Relaxed surfaces of S14SiCu3B3Pt6 (P2221)

Miller indices refer to the conventional cell with roughly a = 4.9 Å, b = 36.5 Å, c = 5.0 Å. A slab's termination, or an adsorbate's site, needn't be the most stable one. Unless it was free, the lattice is the bulk crystal's, which may come from another functional.

A (101) slab (18 B, 18 Cu, 36 Pt, 84 S and 6 Si atoms), relaxed in PBEsol with the first 54 atoms held:
162
Lattice="6.9922 0 0 0 36.47 0 0 0 23.3271" pbc="T T F"
S 6.147 2.418 10.606
S 2.475 6.938 10.613
S 5.939 29.532 10.645
Si 4.384 1.215 10.803
B 0.888 5.819 10.803
Cu 4.384 5.82 10.803
Pt 0.888 10.682 10.803
Pt 4.384 10.723 10.803
Pt 0.888 16.727 10.803
Pt 4.384 16.725 10.803
Pt 0.888 22.778 10.803
Pt 4.384 22.751 10.803
B 4.384 28.375 10.803
Cu 0.888 28.453 10.803
B 0.888 32.897 10.803
Cu 4.384 32.953 10.803
S 2.439 34.052 10.821
S 6.329 34.052 10.785
S 2.621 2.418 11.001
S 6.293 6.938 10.994
S 2.829 29.532 10.961
S 1.084 4.693 12.388
S 4.454 27.294 12.413
S 1.076 31.777 12.38
S 0.919 0 12.548
S 4.549 9.176 12.507
S 0.887 12.198 12.538
S 0.925 15.217 12.548
S 0.917 18.235 12.55
S 0.919 21.253 12.542
S 4.399 24.272 12.522
S 4.409 0 12.554
Cu 6.16 3.517 12.551
B 2.664 3.573 12.551
Cu 2.664 8.017 12.551
B 6.16 8.095 12.551
S 0.779 9.176 12.595
S 4.441 12.198 12.563
Pt 2.664 13.692 12.551
Pt 6.16 13.719 12.551
S 4.404 15.217 12.554
S 4.411 18.235 12.552
Pt 2.664 19.743 12.551
Pt 6.16 19.745 12.551
S 4.409 21.253 12.559
S 0.929 24.272 12.579
Pt 6.16 25.747 12.551
Pt 2.664 25.788 12.551
B 2.664 30.651 12.551
Cu 6.16 30.65 12.551
Si 6.16 35.255 12.551
S 4.244 4.693 12.714
S 0.874 27.294 12.689
S 4.252 31.777 12.721
S 5.856 33.747 6.67
S 2.82 2.356 6.847
S 5.876 6.778 6.786
S 2.33 29.445 6.794
S 2.857 33.993 7.249
S 6.275 2.636 7.433
S 2.847 7.03 7.438
S 6.319 29.759 7.445
Pt 4.431 10.573 7.501
Pt 0.801 16.757 7.478
Pt 4.43 22.914 7.516
Cu 0.779 33.171 7.547
Cu 0.805 6.136 7.596
Cu 4.266 28.85 7.602
B 4.539 33.117 7.611
Pt 5.2 16.728 7.684
Pt 0.028 22.831 7.69
Si 1.162 1.735 7.802
B 4.52 6.157 7.781
Pt 1.892 10.897 7.765
B 0.948 28.836 7.774
S 0.75 36.31 8.673
Cu 6.083 7.828 8.824
Cu 2.486 30.437 8.836
Cu 2.579 3.351 8.876
S 4.477 4.654 8.908
S 1 9.176 8.926
S 0.901 27.332 8.867
S 4.433 31.761 8.894
Pt 2.568 13.717 9.047
Pt 2.626 19.762 9.021
Si 2.585 35.227 9.002
S 4.33 36.465 9.041
B 6.103 3.597 9.053
B 2.568 8.048 9.053
S 4.328 12.225 9.079
Pt 6.059 13.695 9.107
S 0.833 15.183 9.094
S 4.337 15.206 9.068
S 0.885 18.297 9.114
S 4.384 18.262 9.087
Pt 6.121 19.767 9.104
S 4.359 21.242 9.056
S 0.874 21.275 9.061
S 0.845 24.35 9.097
Pt 2.628 25.822 9.082
B 6.048 30.709 9.087
S 4.235 9.068 9.185
S 0.827 12.232 9.158
S 4.379 24.388 9.2
Pt 6.112 25.876 9.154
S 4.329 27.358 9.189
S 0.712 4.692 9.251
S 0.689 31.769 9.259
S 2.699 2.425 14.09
S 6.029 6.923 14.071
S 2.521 29.516 14.108
Si 0.924 1.23 14.302
B 4.405 5.865 14.278
Pt 0.883 10.702 14.33
Pt 4.493 10.679 14.326
Pt 0.942 16.731 14.318
Pt 4.418 16.737 14.321
Pt 0.97 22.803 14.342
Pt 4.437 22.84 14.313
B 0.936 28.431 14.289
B 4.373 32.915 14.319
S 5.945 34.065 14.322
S 6.29 29.483 14.416
S 2.75 33.98 14.424
Cu 0.821 5.575 14.537
S 2.766 6.882 14.487
Cu 4.389 28.129 14.482
Cu 0.788 32.706 14.51
S 6.109 2.398 14.551
B 6.371 3.974 15.543
B 2.843 8.41 15.547
B 6.347 31 15.519
Cu 6.275 8.517 15.568
S 1.014 24.68 15.565
Cu 2.67 3.904 15.723
Pt 2.684 13.7 15.78
Pt 6.182 13.702 15.79
Pt 2.706 19.794 15.788
Pt 6.197 19.794 15.773
Pt 2.8 26.004 15.797
Pt 6.219 26.003 15.821
Cu 2.621 30.969 15.75
S 4.708 4.877 15.883
S 4.43 15.149 15.929
S 0.953 18.333 15.922
S 4.45 18.338 15.927
S 4.67 31.853 15.885
Si 2.965 35.477 15.929
S 4.432 12.239 15.962
S 0.939 12.252 15.966
S 0.94 15.161 15.956
S 0.957 21.236 15.954
S 4.454 21.271 15.963
S 4.506 24.446 15.98
S 1.037 27.574 15.961
S 1.132 0.104 16.108
S 1.275 9.168 16.123
S 4.322 9.218 16.219
S 0.746 4.555 16.547
S 4.497 27.365 16.532
S 0.696 31.641 16.52
S 4.447 35.776 17.158
